Relaxed point defects in Nd5BiTe4 (Immm)

Each is one defect in a periodic cell, named by the atoms that it adds and removes. Nearby atoms may have rearranged, and its site needn't be the most stable one. Unless it was free, the lattice is the bulk crystal's, which may come from another functional.

One Te vacancy (Bi5Nd25Te19), relaxed in r2SCAN+rVV10:
49
Lattice="8.9859 -6.3551 0 -2.2465 3.1776 -11.2492 8.9859 12.7102 -22.4984" pbc="T T T"
Te 13.533 9.529 -31.453
Nd 9.01 12.721 -31.518
Te 6.769 12.711 -29.256
Nd 11.259 9.553 -29.23
Nd 13.508 6.324 -27.031
Te 13.502 9.516 -27.009
Te 8.995 9.576 -27.015
Nd 8.997 12.742 -27.012
Te 11.26 6.361 -24.754
Te 15.739 6.358 -24.766
Nd 6.745 9.529 -24.756
Nd 11.248 9.56 -24.765
Nd 8.962 6.354 -22.52
Nd 13.531 6.354 -22.487
Bi 4.487 9.531 -22.492
Bi 8.994 9.533 -22.505
Nd 11.187 3.174 -20.276
Te 11.239 6.356 -20.251
Te 6.731 6.356 -20.24
Nd 6.761 9.54 -20.236
Te 8.984 3.175 -17.989
Te 13.446 3.172 -17.989
Nd 4.483 6.322 -17.985
Nd 8.976 6.357 -17.988
Nd 6.736 3.158 -15.763
Te 6.732 6.316 -15.752
Te 2.235 6.371 -15.762
Nd 11.191 3.207 -15.717
Nd 8.947 0.005 -13.554
Te 4.493 3.165 -13.508
Te 8.951 3.177 -13.488
Nd 4.477 6.341 -13.512
Bi 6.736 0.003 -11.265
Bi 11.182 0.004 -11.286
Nd -2.236 3.185 -11.254
Nd 2.231 3.179 -11.271
Nd 6.718 3.17 -11.232
Nd 4.512 -0.005 -8.976
Nd 8.972 -0.009 -8.98
Te 0.009 3.177 -8.993
Te 4.422 3.18 -8.938
Nd 6.803 -3.182 -6.701
Te 2.248 0.012 -6.746
Te 6.738 -0.014 -6.725
Nd 2.145 3.177 -6.639
Nd 4.486 0.002 -4.504
Nd 6.785 -3.18 -2.315
Te 2.244 0.014 -2.266
Bi 4.545 -3.184 -0.037
